Relaxed structures: P21 Te2O5(100) on Pnma PbCl2(001)

1 cell of Te2O5(100) on 1 of PbCl2(001), with [010] along [010]; the film is strained by −3.4% and −4.2% in the plane and +1.9% along its normal. The learned potential PET-MAD placed the film on the substrate, for up to three pairs of terminations. DFT then relaxed up to 6 Å on each side of the interface, with the rest of the substrate held and the rest of the film rigid, and the same atoms of each slab alone.

The interface (16 Cl, 40 O, 8 Pb and 16 Te atoms), relaxed in r2SCAN+rVV10:
80
Lattice="4.524 0 0 0 7.5669 0 0 0 53.76" pbc="T T F"
Cl 3.391 7.47 7.149
Cl 1.132 2.604 7.803
Pb 1.129 5.754 7.905
Pb 3.393 1.765 9.337
Cl 3.39 4.725 9.341
Cl 1.132 7.31 10.126
Cl 1.133 3.644 11.739
Pb 3.393 5.584 12.318
Cl 3.393 1.077 12.516
Cl 1.131 6.49 13.874
Pb 1.131 1.983 14.071
Cl 3.393 3.947 14.664
Cl 3.393 0.163 16.253
Pb 1.131 5.766 16.846
Cl 1.131 2.707 17.043
Cl 3.393 4.86 18.401
Pb 3.393 1.801 18.599
Cl 1.135 7.424 19.137
Cl 1.155 3.411 20.787
Cl 3.411 0.71 21.486
Pb 3.414 5.304 21.593
Pb 1.156 1.591 22.968
Cl 1.143 6.148 23.244
Cl 3.451 3.48 23.784
O 3.37 0.393 24.684
O 1.336 1.779 25.817
Te 2.549 0.413 26.267
Te 0.455 3.359 26.849
O 3.409 6.362 26.843
O 2.084 4.29 26.902
O 3.568 1.444 27.521
O 1.314 7.375 27.723
O 1.181 2.398 28.413
O 4.331 4.471 28.446
Te 2.736 5.463 28.429
Te 0.239 0.88 29.014
O 3.861 6.901 29.466
O 3.763 2.048 30.177
O 1.497 0.544 30.403
O 1.665 3.321 31.109
Te 2.499 1.712 31.562
O 3.465 0.177 32.153
Te 0.499 4.663 32.17
O 2.041 5.734 32.167
O 3.614 2.761 32.816
O 1.343 1.168 33.054
O 1.194 3.737 33.72
O 4.305 5.754 33.709
Te 2.762 6.823 33.704
Te 0.229 2.205 34.318
O 3.922 0.597 34.778
O 3.741 3.416 35.442
O 1.487 1.859 35.712
O 1.665 4.667 36.39
Te 2.499 3.058 36.844
O 3.465 1.524 37.435
O 2.041 7.08 37.448
Te 0.499 6.009 37.452
O 3.614 4.107 38.098
O 1.343 2.514 38.336
Te 2.762 0.602 38.986
O 1.194 5.083 39.002
O 4.305 7.1 38.99
Te 0.229 3.551 39.6
O 3.922 1.943 40.06
O 3.767 4.737 40.773
O 1.506 3.212 40.984
O 1.603 5.958 41.688
Te 2.493 4.394 42.154
O 2.007 0.845 42.718
O 3.452 2.866 42.759
Te 0.44 7.352 42.752
O 3.572 5.451 43.463
O 1.313 3.816 43.67
O 4.273 0.911 44.317
Te 2.686 1.932 44.316
O 1.152 6.454 44.316
Te 0.269 4.838 44.941
O 3.63 3.413 45.386
O 1.014 5.014 46.556

The strained slab of P21 Te2O5(100) alone (40 O and 16 Te atoms), relaxed in r2SCAN+rVV10:
56
Lattice="4.524 0 0 0 7.5669 0 0 0 35.84" pbc="T T F"
O 3.287 0.285 6.999
O 1.416 1.898 8.173
Te 2.554 0.468 8.604
Te 0.477 3.383 9.223
O 2.067 4.378 9.247
O 3.429 6.424 9.227
O 3.606 1.491 9.858
O 1.326 7.429 10.061
O 1.208 2.445 10.782
O 4.316 4.48 10.81
Te 2.749 5.516 10.787
Te 0.261 0.917 11.364
O 3.897 6.935 11.83
O 3.783 2.087 12.519
O 1.524 0.577 12.743
O 1.685 3.356 13.45
Te 2.519 1.747 13.903
O 3.485 0.213 14.495
Te 0.519 4.698 14.511
O 2.061 5.769 14.508
O 3.634 2.796 15.158
O 1.363 1.203 15.396
O 4.325 5.79 16.05
Te 2.782 6.858 16.045
O 1.214 3.772 16.061
Te 0.249 2.241 16.66
O 3.942 0.632 17.119
O 3.761 3.451 17.783
O 1.507 1.894 18.053
O 1.685 4.702 18.732
Te 2.519 3.093 19.185
O 3.485 1.559 19.776
Te 0.519 6.044 19.793
O 2.061 7.115 19.79
O 3.634 4.142 20.439
O 1.363 2.549 20.677
Te 2.782 0.637 21.327
O 1.214 5.119 21.343
O 4.325 7.136 21.331
Te 0.249 3.587 21.941
O 3.942 1.978 22.401
O 3.788 4.772 23.114
O 1.527 3.247 23.326
O 1.623 5.993 24.029
Te 2.513 4.43 24.495
O 2.027 0.881 25.059
O 3.472 2.902 25.1
Te 0.461 7.388 25.093
O 3.592 5.487 25.804
O 1.333 3.851 26.011
O 4.293 0.947 26.658
Te 2.706 1.968 26.657
O 1.173 6.49 26.657
Te 0.289 4.873 27.282
O 3.65 3.449 27.728
O 1.035 5.05 28.897

The interface (16 Cl, 40 O, 8 Pb and 16 Te atoms), relaxed in r2SCAN+rVV10:
80
Lattice="4.524 0 0 0 7.5669 0 0 0 53.76" pbc="T T F"
Cl 3.391 7.47 7.139
Cl 1.132 2.604 7.793
Pb 1.129 5.754 7.894
Pb 3.393 1.765 9.326
Cl 3.39 4.725 9.33
Cl 1.132 7.31 10.116
Cl 1.133 3.644 11.729
Pb 3.393 5.584 12.308
Cl 3.393 1.077 12.505
Cl 1.131 6.49 13.863
Pb 1.131 1.983 14.061
Cl 3.393 3.947 14.653
Cl 3.393 0.163 16.243
Pb 1.131 5.766 16.835
Cl 1.131 2.707 17.033
Cl 3.393 4.86 18.391
Pb 3.393 1.801 18.588
Cl 1.136 7.423 19.135
Cl 1.157 3.439 20.776
Cl 3.412 0.751 21.482
Pb 3.417 5.34 21.573
Pb 1.155 1.635 22.96
Cl 1.147 6.188 23.218
Cl 3.455 3.527 23.775
O 3.373 0.444 24.674
O 1.351 1.843 25.813
Te 2.565 0.478 26.265
Te 0.477 3.427 26.845
O 3.427 6.43 26.843
O 2.107 4.355 26.899
O 3.587 1.511 27.514
O 1.33 7.442 27.72
O 1.2 2.465 28.41
O 4.353 4.538 28.442
Te 2.757 5.529 28.427
Te 0.257 0.948 29.011
O 3.878 6.969 29.466
O 3.781 2.118 30.173
O 1.513 0.614 30.402
O 1.683 3.392 31.105
Te 2.517 1.782 31.558
O 3.482 0.248 32.149
Te 0.516 4.734 32.166
O 2.059 5.804 32.163
O 3.631 2.832 32.812
O 1.361 1.238 33.05
O 1.211 3.808 33.716
O 4.322 5.825 33.705
Te 2.779 6.894 33.7
Te 0.246 2.276 34.314
O 3.939 0.667 34.774
O 3.758 3.486 35.438
O 1.504 1.929 35.708
O 1.683 4.738 36.386
Te 2.517 3.129 36.84
O 3.482 1.594 37.431
Te 0.516 6.08 37.448
O 2.059 7.151 37.444
O 3.631 4.178 38.094
O 1.361 2.584 38.332
Te 2.779 0.673 38.981
O 1.211 5.154 38.998
O 4.322 7.171 38.986
Te 0.246 3.622 39.596
O 3.939 2.013 40.056
O 3.785 4.811 40.763
O 1.527 3.284 40.981
O 1.621 6.028 41.666
Te 2.512 4.469 42.145
O 2.041 0.92 42.694
O 3.479 2.946 42.748
Te 0.472 7.435 42.732
O 3.595 5.534 43.447
O 1.34 3.895 43.674
O 4.3 0.986 44.301
Te 2.716 2.002 44.3
O 1.186 6.528 44.288
Te 0.279 4.93 44.926
O 3.644 3.494 45.369
O 0.945 5.177 46.571

The strained slab of P21 Te2O5(100) alone (40 O and 16 Te atoms), relaxed in r2SCAN+rVV10:
56
Lattice="4.524 0 0 0 7.5669 0 0 0 35.84" pbc="T T F"
O 3.306 0.357 6.963
O 1.43 1.97 8.142
Te 2.574 0.542 8.569
Te 0.484 3.455 9.188
O 2.074 4.453 9.212
O 3.447 6.497 9.194
O 3.622 1.561 9.829
O 1.345 7.51 10.032
O 1.221 2.521 10.75
O 4.325 4.551 10.777
Te 2.76 5.59 10.753
Te 0.277 0.992 11.341
O 3.913 7.007 11.801
O 3.803 2.158 12.507
O 1.54 0.658 12.726
O 1.704 3.433 13.441
Te 2.538 1.824 13.894
O 3.503 0.29 14.485
Te 0.537 4.775 14.502
O 2.08 5.846 14.499
O 3.652 2.873 15.148
O 1.382 1.28 15.386
O 4.343 5.866 16.041
Te 2.8 6.935 16.036
O 1.232 3.849 16.052
Te 0.267 2.318 16.65
O 3.961 0.709 17.11
O 3.779 3.528 17.774
O 1.526 1.971 18.044
O 1.704 4.779 18.722
Te 2.538 3.17 19.176
O 3.503 1.636 19.767
Te 0.537 6.121 19.784
O 2.08 7.192 19.78
O 3.652 4.219 20.43
O 1.382 2.626 20.668
Te 2.8 0.714 21.318
O 1.232 5.196 21.334
O 4.343 7.213 21.322
Te 0.267 3.664 21.932
O 3.961 2.055 22.392
O 3.806 4.853 23.099
O 1.548 3.325 23.317
O 1.642 6.069 24.002
Te 2.533 4.511 24.481
O 2.062 0.961 25.03
O 3.5 2.988 25.084
Te 0.493 7.477 25.068
O 3.616 5.575 25.783
O 1.361 3.937 26.01
O 4.321 1.027 26.637
Te 2.737 2.043 26.636
O 1.207 6.569 26.624
Te 0.3 4.971 27.262
O 3.665 3.536 27.705
O 0.966 5.218 28.907
